Relaxed point defects in RbInTe2 (I4/mcm)

Each is one defect in a periodic cell, named by the atoms that it adds and removes. Nearby atoms may have rearranged, and its site needn't be the most stable one. Unless it was free, the lattice is the bulk crystal's, which may come from another functional.

Rb in place of one Te atom (In12Rb13Te23, charge +3), loosely relaxed in r2SCAN+rVV10:
48
Lattice="-8.8172 8.8172 0 8.8172 8.8172 0 4.4086 4.4086 -11.0847" pbc="T T T"
Te 2.656 7.069 -11.06
Te 10.249 11.634 -11.053
Te 7.229 14.662 -11.061
Te 2.971 16.195 -11.031
Rb -0.125 8.928 -9.269
Rb -4.313 13.094 -9.264
In 8.784 13.194 -9.238
In 0.039 13.27 -9.248
In 4.496 17.714 -9.202
Rb 4.382 13.385 -9.131
Rb 0.158 17.608 -9.129
In 3.612 8.002 -8.646
Te 1.593 6 -7.538
Te 5.999 7.333 -7.408
Te 2.941 10.399 -7.432
Te -1.457 11.768 -7.369
Te 1.555 14.779 -7.407
Te 5.992 16.162 -7.37
Te 2.942 19.214 -7.376
Te 7.4 11.798 -7.224
Rb 0.046 8.896 -5.574
In 4.479 8.888 -5.575
Rb -4.332 13.266 -5.565
In 4.403 17.626 -5.561
In 0.17 4.56 -5.491
In 0.055 13.28 -5.54
Rb 4.441 13.358 -5.501
Rb 0.134 17.671 -5.484
Te -2.855 10.368 -3.805
Te 2.989 7.404 -3.693
Te 1.581 11.76 -3.72
Te -1.461 14.809 -3.721
Te 1.592 2.985 -3.579
Te -1.425 5.994 -3.603
Te 5.986 10.387 -3.646
Te 2.954 16.176 -3.616
In -0.922 3.492 -2.524
In -4.31 8.916 -1.856
Rb -0.073 9.11 -1.94
Rb -4.113 13.152 -1.934
In 0.04 13.266 -1.873
In 4.448 8.853 -1.775
Rb 4.275 13.301 -1.806
Rb 0.077 17.505 -1.807
Rb 1.185 5.599 -0.426
Te -2.79 7.361 -0.008
Te -5.866 10.441 -0.015
Te 1.555 14.783 -0.037

Rb in place of one Te atom (In12Rb13Te23, charge -1), relaxed in r2SCAN+rVV10:
48
Lattice="-8.8172 8.8172 0 8.8172 8.8172 0 4.4086 4.4086 -11.0847" pbc="T T T"
Te 1.54 11.73 -11.076
Te 2.781 7.191 -11.042
Te 2.902 16.137 -11.033
In 4.568 8.946 -9.408
Rb 0.055 8.798 -9.25
Rb 4.394 4.442 -9.248
In -0.03 13.196 -9.22
In 8.879 13.295 -9.198
In 4.47 17.694 -9.237
Rb 4.273 13.261 -9.105
Rb 0.011 17.496 -9.105
Te 1.539 5.938 -7.387
Te -1.546 11.678 -7.369
Te 7.304 11.713 -7.425
Te 1.485 14.714 -7.369
Te 5.909 16.103 -7.393
Te 2.87 19.133 -7.406
Te 5.942 7.179 -7.259
Te 2.786 10.34 -7.285
Rb 4.345 4.39 -5.556
Rb -0.004 8.759 -5.562
In 4.374 8.781 -5.619
In 4.312 17.548 -5.563
In 0.022 4.426 -5.473
In -0.035 13.186 -5.518
Rb 4.372 13.19 -5.525
Rb -0.04 17.585 -5.518
Te 1.538 2.776 -3.818
Te -1.625 5.948 -3.826
Te -2.921 10.306 -3.81
Te 5.946 10.344 -3.816
Te 1.502 11.695 -3.674
Te -1.533 14.726 -3.683
Te 2.885 7.299 -3.594
Te 2.865 16.087 -3.603
Rb -0.163 8.873 -1.98
Rb -4.364 13.062 -1.974
In -4.38 8.838 -1.862
In 4.516 8.924 -1.912
Rb 8.775 8.891 -1.85
In 0.004 13.233 -1.838
Rb 4.501 13.187 -1.842
In 0.143 4.542 -1.706
Te 1.557 14.779 -0.058
Rb 2.302 6.735 -0.023
Te 5.868 7.26 -0.009
Te -5.902 10.35 -0.002
Te 2.853 10.286 -0.017

Rb in place of one Te atom (In12Rb13Te23, charge +2, atomic moments summing to 0.6 μB), relaxed in r2SCAN+rVV10:
48
Lattice="-8.8172 8.8172 0 8.8172 8.8172 0 4.4086 4.4086 -11.0847" pbc="T T T"
Te 10.295 11.677 -11.051
Te 7.27 14.708 -11.066
Te 2.974 16.202 -11.021
Rb -0.076 8.922 -9.265
Rb -4.31 13.14 -9.257
In 8.812 13.229 -9.235
In 0.049 13.273 -9.235
In 4.51 17.73 -9.211
Rb 4.399 13.358 -9.126
Rb 0.124 17.618 -9.122
In 3.598 8 -8.6
Te 1.604 6.013 -7.504
Te 2.902 10.399 -7.369
Te -1.453 11.765 -7.356
Te 1.565 14.785 -7.39
Te 5.991 16.174 -7.381
Te 2.949 19.215 -7.39
Te 5.985 7.3 -7.346
Te 7.384 11.785 -7.287
Rb 0.039 8.862 -5.552
Rb -4.363 13.26 -5.552
In 4.402 17.63 -5.563
In 0.161 4.556 -5.506
In 4.404 8.821 -5.516
In 0.061 13.278 -5.532
Rb 4.462 13.339 -5.499
Rb 0.108 17.685 -5.496
Te -2.852 10.376 -3.81
Te 5.953 10.364 -3.721
Te 1.584 11.769 -3.699
Te -1.452 14.809 -3.709
Te 1.638 2.942 -3.636
Te -1.461 6.031 -3.644
Te 2.915 7.326 -3.582
Te 2.954 16.176 -3.62
In -0.935 3.463 -2.624
In -4.308 8.921 -1.857
Rb -0.065 9.108 -1.93
Rb -4.12 13.16 -1.925
In 0.046 13.274 -1.862
In 4.46 8.862 -1.791
Rb 4.333 13.3 -1.815
Rb 0.072 17.552 -1.811
Rb 1.082 5.503 -0.525
Te -1.661 2.746 -0.003
Te -2.792 7.374 -0.006
Te -5.855 10.431 -0.004
Te 1.577 14.796 -0.045

Rb in place of one In atom (In11Rb13Te24, charge -2), relaxed in r2SCAN+rVV10:
48
Lattice="-8.8172 8.8172 0 8.8172 8.8172 0 4.4086 4.4086 -11.0847" pbc="T T T"
Te 10.334 11.709 -11.08
Te 5.955 19.172 -11.058
Te 2.87 16.091 -10.96
In 8.78 13.192 -9.256
Rb 4.414 4.505 -9.236
Rb 0.117 8.827 -9.235
Rb 4.415 8.782 -9.228
Rb 8.683 8.826 -9.237
Rb 4.421 13.08 -9.233
In -0.026 13.199 -9.221
In 4.439 17.656 -9.227
Te 1.515 5.908 -7.459
Te 1.525 14.752 -7.441
Te 5.931 16.113 -7.388
Te 2.897 19.157 -7.398
Te -1.519 11.701 -7.335
Te 7.298 11.697 -7.348
Te 6.167 7.068 -7.011
Te 2.682 10.563 -7.043
In 4.42 8.824 -5.655
In 4.384 17.609 -5.557
In 0.024 4.428 -5.534
Rb 4.364 4.415 -5.514
Rb 0.018 8.781 -5.516
In 0.029 13.259 -5.521
Rb 4.419 13.259 -5.518
Rb 0.029 17.643 -5.512
Te -2.894 10.334 -3.754
Te 5.933 10.327 -3.798
Te 1.522 2.903 -3.712
Te -1.515 5.929 -3.727
Te 2.942 7.352 -3.737
Te 2.895 16.124 -3.652
Te 1.487 11.726 -3.632
Te -1.486 14.723 -3.626
Rb 0.001 8.858 -1.88
In 4.451 8.859 -1.899
Rb -4.383 13.221 -1.872
Rb 4.377 13.214 -1.88
Rb -0.02 17.602 -1.879
In -0.022 4.398 -1.785
In -4.38 8.846 -1.849
In -0.022 13.2 -1.778
Te -1.723 2.693 -0.365
Te 1.689 6.11 -0.408
Te -2.9 7.302 -0.007
Te -5.918 10.335 -0.008
Te 2.89 10.335 -0.001

Rb in place of one In atom (In11Rb13Te24, charge -1, atomic moments summing to 0.6 μB), relaxed in r2SCAN+rVV10:
48
Lattice="-8.8172 8.8172 0 8.8172 8.8172 0 4.4086 4.4086 -11.0847" pbc="T T T"
Te 5.945 19.162 -11.052
Te 10.343 11.702 -11.038
Te 7.291 14.753 -11.045
Te 2.869 16.097 -10.958
Rb 4.402 8.744 -9.312
Rb 4.427 4.466 -9.221
Rb 0.077 8.84 -9.226
Rb 8.712 8.814 -9.229
Rb 4.407 13.105 -9.228
In -0.027 13.197 -9.214
In 8.783 13.196 -9.228
In 4.436 17.651 -9.216
Te 1.534 5.933 -7.468
Te 7.282 11.686 -7.361
Te 1.519 14.743 -7.429
Te 5.937 16.113 -7.385
Te 2.895 19.159 -7.395
Te -1.518 11.708 -7.322
Te 6.143 7.118 -6.995
Te 2.735 10.528 -7.038
In 0.026 4.429 -5.581
In 4.421 8.822 -5.616
In 4.389 17.614 -5.562
Rb 4.383 4.421 -5.505
Rb 0.021 8.795 -5.505
In 0.029 13.257 -5.503
Rb 4.411 13.257 -5.508
Rb 0.033 17.643 -5.498
Te 1.53 2.886 -3.77
Te -1.524 5.949 -3.792
Te -2.892 10.335 -3.758
Te 2.897 16.13 -3.664
Te 2.931 7.342 -3.631
Te 5.93 10.335 -3.621
Te 1.498 11.726 -3.626
Te -1.49 14.726 -3.619
In -0.001 4.425 -1.935
In -4.383 8.846 -1.856
Rb -0.047 8.903 -1.876
Rb -4.334 13.175 -1.866
Rb 4.304 13.278 -1.882
Rb 0.045 17.533 -1.879
In 4.422 8.83 -1.799
In -0.023 13.197 -1.778
Te -1.727 2.695 -0.549
Te 1.693 6.115 -0.507
Te -2.902 7.302 -0.004
Te -5.919 10.335 -0.001

In in place of one Te atom (In13Rb12Te23, charge +1), relaxed in r2SCAN+rVV10:
48
Lattice="-8.8172 8.8172 0 8.8172 8.8172 0 4.4086 4.4086 -11.0847" pbc="T T T"
Te 3.154 7.566 -11.056
Te 2.917 16.142 -11.027
Rb 0.023 8.843 -9.259
Rb -4.381 13.239 -9.257
In 8.758 13.163 -9.265
In 0.025 13.246 -9.234
Rb 0.052 17.588 -9.152
In 4.469 17.689 -9.241
Rb 4.361 13.282 -9.148
In 4.508 8.911 -8.861
Te 1.523 5.921 -7.543
Te 7.245 11.65 -7.409
Te -1.493 11.732 -7.383
Te 1.528 14.757 -7.394
Te 5.935 16.128 -7.398
Te 2.904 19.155 -7.402
Te 5.93 7.231 -7.182
Te 2.822 10.33 -7.187
In 8.828 13.233 -5.704
Rb 4.385 4.402 -5.574
Rb -0.004 8.786 -5.573
In 4.366 17.589 -5.563
In 0.015 13.241 -5.529
Rb 4.364 13.225 -5.519
Rb 0.001 17.595 -5.511
In 4.344 8.749 -5.379
Te 1.533 2.834 -3.889
Te -1.575 5.953 -3.908
Te -2.88 10.345 -3.81
Te 5.916 10.316 -3.653
Te 1.522 11.722 -3.685
Te -1.501 14.754 -3.69
Te 2.816 7.222 -3.568
Te 2.916 16.141 -3.599
In -0.008 4.416 -2.229
In -4.323 8.891 -1.862
Rb -0.07 8.912 -1.936
Rb -4.314 13.145 -1.93
In 4.393 8.795 -1.826
Rb 8.811 8.859 -1.836
In -0.001 13.226 -1.841
Rb 4.445 13.211 -1.828
Te 1.553 14.767 -0.058
In 1.204 5.661 -0.046
Te 5.88 7.241 0.001
Te -2.818 7.336 -0.002
Te 2.834 10.28 -0.002
Te -5.877 10.398 -0.009

In in place of one Te atom (In13Rb12Te23, charge +3), relaxed in r2SCAN+rVV10:
48
Lattice="-8.8172 8.8172 0 8.8172 8.8172 0 4.4086 4.4086 -11.0847" pbc="T T T"
Te 2.706 7.154 -11.074
Te 10.342 11.693 -11.073
Te 7.334 14.75 -11.08
Te 2.91 16.172 -11.036
In 8.824 13.208 -9.277
Rb -0.098 8.945 -9.239
Rb 8.832 8.865 -9.211
Rb -4.282 13.047 -9.247
In -0.012 13.298 -9.175
Rb 4.477 13.382 -9.175
In 4.468 17.668 -9.224
In 3.76 7.913 -8.604
Te 1.615 6.038 -7.555
Te 3.024 10.352 -7.479
Te 1.582 14.797 -7.432
Te 6.011 16.175 -7.372
Te 2.933 19.188 -7.398
Te 6.093 7.24 -7.323
Te -1.446 11.759 -7.312
Te 7.43 11.831 -7.255
In -4.377 8.842 -5.572
Rb 0.089 8.908 -5.558
In 4.596 8.906 -5.558
In 0.253 4.52 -5.531
Rb -4.32 13.254 -5.549
In 0.093 13.316 -5.522
Rb 4.484 13.352 -5.521
Rb 0.128 17.63 -5.531
Te -2.824 10.391 -3.784
Te 1.706 2.838 -3.746
Te 3.045 7.459 -3.733
Te 1.597 11.776 -3.714
Te -1.472 14.788 -3.701
Te 2.975 16.159 -3.662
Te -1.322 5.941 -3.585
Te 6.055 10.451 -3.635
In -0.666 3.452 -2.519
In -4.348 8.944 -1.92
Rb 0.051 9.052 -1.91
In 0.009 13.227 -1.86
Rb -4.325 13.258 -1.873
In 4.497 8.875 -1.791
Rb 4.325 13.315 -1.844
Rb 0.116 17.458 -1.831
In -0.279 5.762 -0.083
Te -2.87 7.377 0
Te -5.878 10.361 -0.015
Te 1.562 14.729 -0.039

In in place of one Te atom (In13Rb12Te23, charge -1), relaxed in r2SCAN+rVV10:
48
Lattice="-8.8172 8.8172 0 8.8172 8.8172 0 4.4086 4.4086 -11.0847" pbc="T T T"
Te 1.568 11.727 -11.078
Te 10.188 11.662 -11.068
Te 7.283 14.841 -11.081
Te 2.956 7.309 -11.024
Te 2.881 16.14 -11.031
Rb 4.347 4.425 -9.259
In 4.693 9.014 -9.341
Rb 0.091 8.813 -9.239
Rb 8.755 8.768 -9.171
In -0.006 13.19 -9.227
In 8.692 13.22 -9.22
Rb 4.394 13.251 -9.166
In 4.459 17.677 -9.246
Te 1.471 5.877 -7.424
Te 2.881 10.305 -7.363
Te -1.527 11.689 -7.361
Te 1.507 14.728 -7.401
Te 5.925 16.131 -7.392
Te 2.881 19.127 -7.419
Te 5.884 7.221 -7.322
Te 7.249 11.679 -7.331
Rb 4.351 4.413 -5.572
In 4.32 8.73 -5.559
Rb 0.018 8.753 -5.567
In 4.325 17.567 -5.558
In 0.009 4.372 -5.493
In -0.012 13.222 -5.534
Rb 4.418 13.206 -5.501
Rb -0.06 17.561 -5.532
Te 1.54 2.71 -3.831
Te -2.909 10.313 -3.806
Te 5.893 10.297 -3.766
Te -1.482 5.888 -3.678
Te 1.518 11.731 -3.688
Te -1.541 14.716 -3.681
Te 2.823 7.288 -3.556
Te 2.88 16.091 -3.609
In -4.355 8.834 -1.862
Rb -0.075 8.961 -1.925
Rb -4.43 13.123 -1.935
In 0.296 4.384 -1.775
In 4.382 8.896 -1.843
Rb 8.727 8.853 -1.828
In -0.012 13.219 -1.837
Rb 4.54 13.19 -1.836
In 1.712 6.405 -0.214
Te 1.543 14.765 -0.056
Te -5.914 10.306 -0.006

In in place of one Te atom (In13Rb12Te23, charge +2, atomic moments summing to 0.6 μB), relaxed in r2SCAN+rVV10:
48
Lattice="-8.8172 8.8172 0 8.8172 8.8172 0 4.4086 4.4086 -11.0847" pbc="T T T"
Te 2.874 7.319 -10.974
Te 10.354 11.701 -11.017
Te 7.315 14.737 -11.015
Te 2.927 16.173 -11.003
Rb -0.009 8.897 -9.201
Rb -4.311 13.205 -9.211
In 8.84 13.223 -9.183
In 0.021 13.273 -9.185
Rb 4.466 13.272 -9.178
Rb 0.046 17.663 -9.179
In 4.493 17.683 -9.207
In 4.637 8.889 -9.078
Te 1.621 6 -7.472
Te 1.591 14.789 -7.428
Te 5.993 16.14 -7.367
Te 2.951 19.19 -7.386
Te 6.054 7.257 -7.263
Te 2.928 10.364 -7.313
Te -1.447 11.745 -7.329
Te 7.355 11.733 -7.289
In 0.201 4.469 -5.607
In 4.386 8.741 -5.565
In 4.417 17.618 -5.563
Rb 0.047 8.826 -5.537
Rb -4.368 13.245 -5.533
In 0.086 13.302 -5.533
Rb 4.435 13.285 -5.525
Rb 0.106 17.611 -5.51
Te -2.854 10.38 -3.789
Te 1.596 2.847 -3.71
Te -1.462 5.867 -3.697
Te 5.956 10.334 -3.658
Te 1.575 11.772 -3.698
Te -1.471 14.771 -3.698
Te 2.956 7.368 -3.588
Te 2.971 16.123 -3.632
In -0.868 3.336 -2.567
In -4.323 8.905 -1.9
Rb 0.027 9.097 -1.907
Rb -4.327 13.236 -1.842
In 0.016 13.239 -1.832
Rb 4.312 13.249 -1.801
Rb 0.078 17.467 -1.792
In 4.47 8.855 -1.724
In -0.159 5.813 -0.609
Te -2.831 7.34 -0.009
Te -5.847 10.35 -0.009
Te 1.579 14.747 -0.014

In in place of one Rb atom (In13Rb11Te24, charge +2), relaxed in r2SCAN+rVV10:
48
Lattice="-8.8172 8.8172 0 8.8172 8.8172 0 4.4086 4.4086 -11.0847" pbc="T T T"
Te 1.489 11.776 -11.034
Te -1.584 14.718 -11.016
Te 2.831 16.087 -11
Te 5.466 19.525 -10.635
In 8.464 13.158 -9.359
In 4.463 8.795 -9.302
In 12.021 12.035 -9.254
Rb 8.705 8.751 -9.219
Rb 0.047 8.902 -9.229
In -0.083 13.225 -9.156
Rb 4.364 13.163 -9.23
In 4.369 17.353 -9.077
Te 1.847 5.522 -7.908
Te 5.897 7.233 -7.439
Te 2.948 10.303 -7.431
Te 1.508 14.772 -7.389
Te 7.259 11.678 -7.336
Te 6.104 16.049 -7.334
Te -1.457 11.723 -7.199
Te 2.811 18.89 -7.244
In 0.202 4.323 -5.681
In 4.469 8.791 -5.599
Rb -4.319 13.229 -5.612
Rb 8.731 8.729 -5.485
Rb 0.217 8.981 -5.454
Rb 4.334 13.261 -5.538
In -4.117 8.708 -5.379
In 0.048 13.323 -5.417
Te -1.286 5.975 -3.937
Te 1.594 2.847 -3.767
Te 5.97 10.459 -3.825
Te -2.765 10.403 -3.67
Te 2.964 7.366 -3.636
Te -1.581 14.839 -3.626
Te 2.957 16.209 -3.636
Te 1.544 11.964 -3.399
In 0.038 4.404 -1.958
In 4.344 9.157 -1.988
Rb -4.498 13.109 -1.902
Rb 4.604 13.412 -1.913
Rb 0.002 8.8 -1.825
In -4.372 8.948 -1.772
Rb 8.795 8.94 -1.801
In -0.188 13.393 -1.691
Te -1.488 2.921 -0.066
Te 1.527 5.936 -0.094
Te 5.61 7.229 -0.129
Te 2.829 10.523 -0.033

In in place of one Rb atom (In13Rb11Te24, charge +1, atomic moments summing to 0.6 μB), relaxed in r2SCAN+rVV10:
48
Lattice="-8.8172 8.8172 0 8.8172 8.8172 0 4.4086 4.4086 -11.0847" pbc="T T T"
Te 1.484 11.733 -11.07
Te 10.248 11.701 -11.078
Te -1.566 14.727 -11.058
Te 2.893 7.271 -11.032
Te 2.854 16.094 -11.03
Te 5.746 19.297 -10.952
In 3.724 3.725 -9.263
In 8.632 13.187 -9.257
In 4.438 8.802 -9.234
Rb 8.737 8.785 -9.226
Rb 0.005 8.867 -9.226
In -0.086 13.203 -9.215
Rb 4.383 13.18 -9.224
In 4.413 17.511 -9.196
Te 1.638 5.779 -7.606
Te 5.905 7.262 -7.391
Te 2.904 10.312 -7.385
Te 1.489 14.741 -7.427
Te 5.967 16.087 -7.35
Te 2.871 19.089 -7.397
Te -1.544 11.716 -7.303
Te 7.271 11.695 -7.313
In 0.09 4.4 -5.573
Rb 4.443 4.448 -5.579
In 4.432 8.795 -5.55
In -4.331 8.798 -5.483
Rb 0.097 8.836 -5.525
In 0.002 13.267 -5.503
Rb 4.352 13.261 -5.529
Rb -0.025 17.595 -5.516
Te -1.442 5.933 -3.756
Te 5.964 10.395 -3.766
Te 1.557 2.885 -3.716
Te -2.843 10.377 -3.727
Te -1.544 14.788 -3.666
Te 2.939 7.331 -3.614
Te 1.507 11.794 -3.594
Te 2.905 16.18 -3.647
In -0.022 4.353 -1.869
In 4.431 8.979 -1.895
Rb -4.44 13.178 -1.867
Rb -0.015 8.81 -1.84
In -4.382 8.907 -1.818
Rb 8.827 8.887 -1.828
In -0.094 13.273 -1.795
Rb 4.454 13.297 -1.837
Te 1.501 5.909 -0.055
Te 2.863 10.394 -0.013
